Relaxed structures: P42/mnm MgF2(110) on Pbca ZnSb(001)

5 cells of MgF2(110) on 2 of ZnSb(001), with [1-10] along [100]; the film is strained by +1.7% and −4.5% in the plane and −0.1% along its normal. The learned potential PET-MAD placed the film on the substrate, for up to three pairs of terminations. DFT then relaxed up to 6 Å on each side of the interface, with the rest of the substrate held and the rest of the film rigid, and the same atoms of each slab alone.

The interface (120 F, 60 Mg, 48 Sb and 48 Zn atoms), relaxed in r2SCAN+rVV10:
276
Lattice="6.194 0 0 0 15.383 0 0 0 56" pbc="T T F"
Sb 5.323 0.52 6.609
Sb 3.958 4.362 6.605
Sb 5.323 8.212 6.609
Sb 3.958 12.053 6.605
Zn 3.3 6.662 7.548
Zn 3.3 14.353 7.548
Zn 5.973 2.819 7.57
Zn 5.973 10.511 7.57
Sb 2.211 3.234 8.514
Sb 0.875 7.08 8.514
Sb 2.211 10.926 8.514
Sb 0.875 14.771 8.514
Zn 3.727 1.141 8.778
Zn 5.531 5.002 8.782
Zn 3.727 8.832 8.778
Zn 5.531 12.693 8.782
Zn 0.305 0.861 10.621
Zn 2.79 4.704 10.621
Zn 0.305 8.552 10.621
Zn 2.79 12.395 10.621
Sb 5.266 3.227 10.78
Sb 4.025 7.071 10.779
Sb 5.266 10.919 10.78
Sb 4.025 14.762 10.779
Sb 2.216 0.639 12.544
Sb 0.881 4.485 12.544
Sb 2.216 8.331 12.544
Sb 0.881 12.177 12.544
Zn 3.338 3.038 12.682
Zn 5.953 6.884 12.682
Zn 3.338 10.729 12.682
Zn 5.953 14.575 12.682
Zn 0.241 3.038 14.683
Zn 2.856 6.884 14.683
Zn 0.241 10.729 14.683
Zn 2.856 14.575 14.683
Sb 5.313 0.639 14.821
Sb 3.978 4.485 14.821
Sb 5.313 8.331 14.821
Sb 3.978 12.177 14.821
Sb 2.216 3.206 16.593
Sb 0.881 7.052 16.593
Sb 2.216 10.898 16.593
Sb 0.881 14.744 16.593
Zn 3.338 0.808 16.731
Zn 5.953 4.654 16.731
Zn 3.338 8.499 16.731
Zn 5.953 12.345 16.731
Zn 0.241 0.808 18.732
Zn 2.856 4.654 18.732
Zn 0.241 8.499 18.732
Zn 2.856 12.345 18.732
Sb 5.313 3.206 18.87
Sb 3.978 7.052 18.87
Sb 5.313 10.898 18.87
Sb 3.978 14.744 18.87
Sb 2.216 0.639 20.641
Sb 0.881 4.485 20.641
Sb 2.216 8.331 20.641
Sb 0.881 12.177 20.641
Zn 3.338 3.038 20.779
Zn 5.953 6.884 20.779
Zn 3.338 10.729 20.779
Zn 5.953 14.575 20.779
Zn 0.241 3.038 22.78
Zn 2.856 6.884 22.78
Zn 0.241 10.729 22.78
Zn 2.856 14.575 22.78
Sb 5.313 0.639 22.918
Sb 3.978 4.485 22.918
Sb 5.313 8.331 22.918
Sb 3.978 12.177 22.918
Sb 2.221 3.165 24.661
Sb 0.871 7.053 24.675
Sb 2.227 10.914 24.696
Sb 0.881 14.715 24.662
Zn 5.946 4.669 24.826
Zn 3.329 8.525 24.811
Zn 3.382 0.773 24.879
Zn 5.94 12.323 24.851
Zn 0.453 0.988 26.692
Zn 2.68 4.736 26.736
Zn 0.288 8.541 26.796
Zn 2.852 12.393 26.831
Sb 3.869 7.053 26.94
Sb 5.354 3.227 26.953
Sb 5.395 10.91 27.04
Sb 3.942 14.766 27.061
Zn 0.064 14.396 28.267
Zn 3.296 3.021 28.609
Zn 5.923 6.679 28.572
Zn 3.264 10.427 28.585
Sb 2.127 0.691 28.765
Sb 0.943 4.402 28.766
Sb 2.039 8.14 28.776
Sb 1.071 12.088 28.792
F 4.295 3.788 30.434
F 4.801 6.939 30.441
F 4.656 0.78 30.526
F 4.399 10.075 30.47
F 4.479 13.076 30.516
F 0.258 2.348 31.739
Mg 4.551 2.279 31.734
Mg 4.547 5.378 31.672
F 2.646 5.464 31.689
F 0.266 8.545 31.698
Mg 4.555 8.5 31.693
Mg 4.543 11.593 31.745
F 0.253 14.594 31.719
Mg 4.536 14.619 31.689
Mg 1.438 0.764 31.823
F 2.646 2.304 31.832
Mg 1.471 3.87 31.82
F 0.248 5.407 31.84
Mg 1.434 6.973 31.85
F 2.67 8.491 31.935
Mg 1.475 10.032 31.945
F 0.236 11.516 31.913
F 2.645 11.552 31.858
Mg 1.43 13.073 31.884
F 2.641 14.599 31.867
F 4.538 3.87 33.02
F 4.564 6.94 33.011
F 4.574 0.77 33.077
F 4.559 10.009 33.052
F 4.571 13.108 33.084
F 1.407 0.786 33.782
F 1.458 3.876 33.776
F 1.422 6.949 33.791
F 1.432 10.01 33.847
F 1.421 13.096 33.818
Mg 4.543 0.786 35.043
F 3.323 2.326 35.042
F 5.749 2.341 35.048
Mg 4.53 3.867 35.025
F 3.322 5.412 35.031
F 5.747 5.4 35.044
Mg 4.541 6.942 35.018
F 3.326 8.474 35.047
Mg 4.537 10.019 35.036
F 3.321 11.556 35.046
Mg 4.537 13.1 35.046
Mg 1.439 2.326 35.067
Mg 1.436 5.402 35.077
Mg 1.442 8.475 35.105
F 5.75 8.476 35.054
Mg 1.435 11.566 35.104
F 5.746 11.554 35.074
Mg 1.438 14.64 35.081
F 3.321 14.638 35.063
F 5.751 14.634 35.09
F 1.439 0.791 36.349
F 1.439 3.867 36.349
F 1.439 6.944 36.349
F 1.439 10.021 36.349
F 1.439 13.097 36.349
F 4.537 0.791 37.034
F 4.537 3.868 37.034
F 4.537 6.944 37.034
F 4.537 10.021 37.034
F 4.537 13.097 37.034
Mg 1.44 0.792 38.311
F 0.227 2.333 38.312
F 2.653 2.327 38.31
Mg 4.537 2.329 38.311
Mg 1.44 3.868 38.311
F 0.227 5.409 38.312
F 2.653 5.403 38.31
Mg 4.537 5.406 38.311
Mg 1.44 6.945 38.311
F 0.227 8.486 38.312
F 2.653 8.48 38.31
Mg 4.537 8.483 38.311
Mg 1.44 10.021 38.311
F 0.227 11.562 38.312
F 2.653 11.557 38.31
Mg 4.537 11.559 38.311
Mg 1.44 13.098 38.311
F 0.227 14.639 38.312
F 2.653 14.633 38.31
Mg 4.537 14.636 38.311
F 4.536 0.791 39.588
F 4.536 3.867 39.588
F 4.536 6.944 39.588
F 4.536 10.021 39.588
F 4.536 13.097 39.588
F 1.44 0.791 40.273
F 1.44 3.868 40.273
F 1.44 6.944 40.273
F 1.44 10.021 40.273
F 1.44 13.097 40.273
F 5.75 2.327 41.549
F 5.75 5.403 41.549
F 5.75 8.48 41.549
F 5.75 11.557 41.549
F 5.75 14.633 41.549
Mg 4.537 0.792 41.55
Mg 1.44 2.329 41.55
F 3.324 2.333 41.551
Mg 4.537 3.868 41.55
Mg 1.44 5.406 41.55
F 3.324 5.409 41.551
Mg 4.537 6.945 41.55
Mg 1.44 8.483 41.55
F 3.324 8.486 41.551
Mg 4.537 10.021 41.55
Mg 1.44 11.559 41.55
F 3.324 11.562 41.551
Mg 4.537 13.098 41.55
Mg 1.44 14.636 41.55
F 3.324 14.639 41.551
F 1.439 0.791 42.827
F 1.439 3.867 42.827
F 1.439 6.944 42.827
F 1.439 10.021 42.827
F 1.439 13.097 42.827
F 4.537 0.791 43.512
F 4.537 3.868 43.512
F 4.537 6.944 43.512
F 4.537 10.021 43.512
F 4.537 13.097 43.512
Mg 4.537 2.329 44.748
Mg 4.537 5.406 44.748
Mg 4.537 8.483 44.748
Mg 4.537 11.559 44.748
Mg 4.537 14.636 44.748
Mg 1.44 0.791 44.849
F 0.223 2.329 44.805
F 2.657 2.329 44.807
Mg 1.44 3.868 44.849
F 0.223 5.405 44.805
F 2.657 5.406 44.807
Mg 1.44 6.944 44.849
F 0.223 8.482 44.805
F 2.657 8.482 44.807
Mg 1.44 10.021 44.849
F 0.223 11.559 44.805
F 2.657 11.559 44.807
Mg 1.44 13.097 44.849
F 0.223 14.635 44.805
F 2.657 14.635 44.807
F 4.541 0.791 46.043
F 4.541 3.867 46.043
F 4.541 6.944 46.043
F 4.541 10.021 46.043
F 4.541 13.097 46.043
F 1.437 0.792 46.822
F 1.437 3.868 46.822
F 1.437 6.945 46.822
F 1.437 10.022 46.822
F 1.437 13.098 46.822
Mg 4.538 0.792 47.941
Mg 4.538 3.869 47.941
Mg 4.538 6.946 47.941
Mg 4.538 10.022 47.941
Mg 4.538 13.099 47.941
Mg 1.442 2.333 48.245
F 3.365 2.33 48.159
F 5.712 2.331 48.179
Mg 1.442 5.41 48.245
F 3.365 5.407 48.159
F 5.712 5.407 48.179
Mg 1.442 8.486 48.245
F 3.365 8.483 48.159
F 5.712 8.484 48.179
Mg 1.442 11.563 48.245
F 3.365 11.56 48.159
F 5.712 11.56 48.179
Mg 1.442 14.64 48.245
F 3.365 14.636 48.159
F 5.712 14.637 48.179
F 1.445 0.794 49.382
F 1.445 3.871 49.382
F 1.445 6.947 49.382
F 1.445 10.024 49.382
F 1.445 13.101 49.382

The strained slab of P42/mnm MgF2(110) alone (120 F and 60 Mg atoms), relaxed in r2SCAN+rVV10:
180
Lattice="6.194 0 0 0 15.383 0 0 0 32" pbc="T T F"
F 4.317 0.796 6.56
F 4.319 3.874 6.56
F 4.307 6.95 6.562
F 4.324 10.026 6.559
F 4.313 13.104 6.561
F 0.284 2.334 7.53
F 0.285 5.414 7.529
F 0.284 8.484 7.529
F 0.283 11.567 7.53
F 0.285 14.64 7.53
Mg 4.527 2.335 7.668
Mg 4.528 5.412 7.669
Mg 4.527 8.488 7.668
Mg 4.527 11.565 7.667
Mg 4.528 14.642 7.669
Mg 1.429 0.797 7.969
F 2.619 2.336 8.007
Mg 1.427 3.873 7.969
F 2.62 5.408 8.011
Mg 1.435 6.95 7.968
F 2.619 8.492 8.008
Mg 1.424 10.026 7.969
F 2.619 11.561 8.006
Mg 1.433 13.103 7.968
F 2.62 14.642 8.009
F 4.695 0.797 9.088
F 4.697 3.873 9.088
F 4.692 6.95 9.088
F 4.697 10.026 9.087
F 4.692 13.103 9.088
F 1.323 0.796 9.874
F 1.322 3.872 9.875
F 1.324 6.95 9.873
F 1.322 10.026 9.875
F 1.324 13.102 9.874
F 3.298 2.335 11.037
F 3.298 5.411 11.038
F 3.298 8.488 11.037
F 3.298 11.564 11.037
F 3.298 14.641 11.038
Mg 4.532 0.796 11.063
Mg 4.532 3.873 11.063
Mg 4.532 6.949 11.063
Mg 4.533 10.026 11.062
Mg 4.532 13.102 11.063
Mg 1.413 2.334 11.162
F 5.726 2.334 11.181
Mg 1.413 5.411 11.161
F 5.727 5.412 11.18
Mg 1.413 8.488 11.162
F 5.727 8.487 11.18
Mg 1.413 11.564 11.162
F 5.727 11.565 11.181
Mg 1.413 14.641 11.161
F 5.726 14.641 11.18
F 1.434 0.796 12.404
F 1.434 3.873 12.404
F 1.434 6.949 12.404
F 1.434 10.026 12.404
F 1.434 13.102 12.404
F 4.533 0.796 13.089
F 4.533 3.873 13.089
F 4.533 6.949 13.089
F 4.533 10.026 13.089
F 4.533 13.103 13.089
Mg 1.435 0.797 14.366
F 0.222 2.338 14.367
F 2.648 2.332 14.365
Mg 4.532 2.334 14.366
Mg 1.435 3.873 14.366
F 0.222 5.414 14.367
F 2.648 5.409 14.365
Mg 4.532 5.411 14.366
Mg 1.435 6.95 14.366
F 0.222 8.491 14.367
F 2.648 8.485 14.365
Mg 4.532 8.488 14.366
Mg 1.435 10.027 14.366
F 0.222 11.568 14.367
F 2.648 11.562 14.365
Mg 4.532 11.564 14.366
Mg 1.435 13.103 14.366
F 0.222 14.644 14.367
F 2.648 14.638 14.365
Mg 4.532 14.641 14.366
F 4.531 0.796 15.643
F 4.531 3.873 15.643
F 4.531 6.949 15.643
F 4.531 10.026 15.643
F 4.531 13.102 15.643
F 1.436 0.796 16.328
F 1.436 3.873 16.328
F 1.436 6.949 16.328
F 1.436 10.026 16.328
F 1.436 13.103 16.328
Mg 4.532 0.797 17.605
Mg 1.435 2.334 17.605
F 3.319 2.338 17.606
F 5.745 2.332 17.604
Mg 4.532 3.873 17.605
Mg 1.435 5.411 17.605
F 3.319 5.414 17.606
F 5.745 5.409 17.604
Mg 4.532 6.95 17.605
Mg 1.435 8.488 17.605
F 3.319 8.491 17.606
F 5.745 8.485 17.604
Mg 4.532 10.027 17.605
Mg 1.435 11.564 17.605
F 3.319 11.568 17.606
F 5.745 11.562 17.604
Mg 4.532 13.103 17.605
Mg 1.435 14.641 17.605
F 3.319 14.644 17.606
F 5.745 14.638 17.604
F 1.434 0.796 18.882
F 1.434 3.873 18.882
F 1.434 6.949 18.882
F 1.434 10.026 18.882
F 1.434 13.102 18.882
F 4.533 0.796 19.567
F 4.533 3.873 19.567
F 4.533 6.949 19.567
F 4.533 10.026 19.567
F 4.533 13.103 19.567
Mg 4.532 2.335 20.803
Mg 4.532 5.411 20.803
Mg 4.532 8.488 20.803
Mg 4.532 11.564 20.803
Mg 4.532 14.641 20.803
Mg 1.435 0.796 20.904
F 0.218 2.334 20.86
F 2.652 2.334 20.862
Mg 1.435 3.873 20.904
F 0.218 5.411 20.86
F 2.652 5.411 20.862
Mg 1.435 6.949 20.904
F 0.218 8.487 20.86
F 2.652 8.487 20.862
Mg 1.435 10.026 20.904
F 0.218 11.564 20.86
F 2.652 11.564 20.862
Mg 1.435 13.102 20.904
F 0.218 14.64 20.86
F 2.652 14.641 20.862
F 4.536 0.796 22.098
F 4.536 3.873 22.098
F 4.536 6.949 22.098
F 4.536 10.026 22.098
F 4.536 13.102 22.098
F 1.432 0.797 22.877
F 1.432 3.874 22.877
F 1.432 6.95 22.877
F 1.432 10.027 22.877
F 1.432 13.103 22.877
Mg 4.533 0.798 23.995
Mg 4.533 3.874 23.995
Mg 4.533 6.951 23.995
Mg 4.533 10.027 23.995
Mg 4.533 13.104 23.995
F 3.36 2.335 24.213
F 5.707 2.336 24.233
F 3.36 5.412 24.213
F 5.707 5.412 24.233
F 3.36 8.488 24.213
F 5.707 8.489 24.233
F 3.36 11.565 24.213
F 5.707 11.566 24.233
F 3.36 14.642 24.213
F 5.707 14.642 24.233
Mg 1.437 2.338 24.3
Mg 1.437 5.415 24.3
Mg 1.437 8.492 24.3
Mg 1.437 11.568 24.3
Mg 1.437 14.645 24.3
F 1.44 0.799 25.436
F 1.44 3.876 25.436
F 1.44 6.953 25.436
F 1.44 10.029 25.436
F 1.44 13.106 25.436
